Relaxed surfaces of NbO (Pm-3m)

Miller indices refer to the conventional cell with roughly a = 4.2 Å. A slab's termination, or an adsorbate's site, needn't be the most stable one. Unless it was free, the lattice is the bulk crystal's, which may come from another functional.

A (100) slab with H added as an adsorbate (HNb12O12), relaxed in RPBE with the first 12 atoms held:
25
Lattice="4.2578 4.2578 0 -4.2578 4.2578 0 0 0 21.1667" pbc="T T F"
O 0 2.129 6.223
O -2.129 4.258 6.223
O 2.129 4.258 6.223
O 0 6.387 6.223
Nb -2.129 2.129 6.328
Nb 2.129 2.129 6.328
O 0 0 8.269
Nb 0 2.129 8.269
Nb -2.129 4.258 8.269
O 0 4.258 8.269
Nb 2.129 4.258 8.269
Nb 0 6.387 8.269
O 2.143 4.26 10.44
O 0.002 6.401 10.44
O -0.015 2.134 10.507
O -2.124 4.243 10.507
Nb 2.117 2.117 10.594
Nb -2.103 2.155 10.595
Nb 2.131 4.281 12.467
Nb 0.023 6.388 12.467
Nb 0.138 2.152 12.614
Nb -2.106 4.396 12.614
O 4.171 4.171 12.811
O 0.028 4.286 12.991
H 1.451 1.451 13.991

A (100) slab with H added as an adsorbate (HNb12O12), relaxed in RPBE with the first 12 atoms held:
25
Lattice="4.2578 4.2578 0 -4.2578 4.2578 0 0 0 21.1667" pbc="T T F"
O 0 2.129 6.223
O -2.129 4.258 6.223
O 2.129 4.258 6.223
O 0 6.387 6.223
Nb -2.129 2.129 6.328
Nb 2.129 2.129 6.328
O 0 0 8.269
Nb 0 2.129 8.269
Nb -2.129 4.258 8.269
O 0 4.258 8.269
Nb 2.129 4.258 8.269
Nb 0 6.387 8.269
O 0.005 2.129 10.471
O -2.127 4.262 10.473
O 2.131 4.254 10.473
O -0.003 6.387 10.474
Nb -2.129 2.129 10.579
Nb -2.126 6.387 10.582
Nb -0.022 2.129 12.526
Nb -2.128 4.234 12.528
Nb 2.129 4.281 12.528
Nb 0.032 6.387 12.531
O 0 0.002 12.94
O 0 4.256 12.94
H 2.123 6.387 13.277
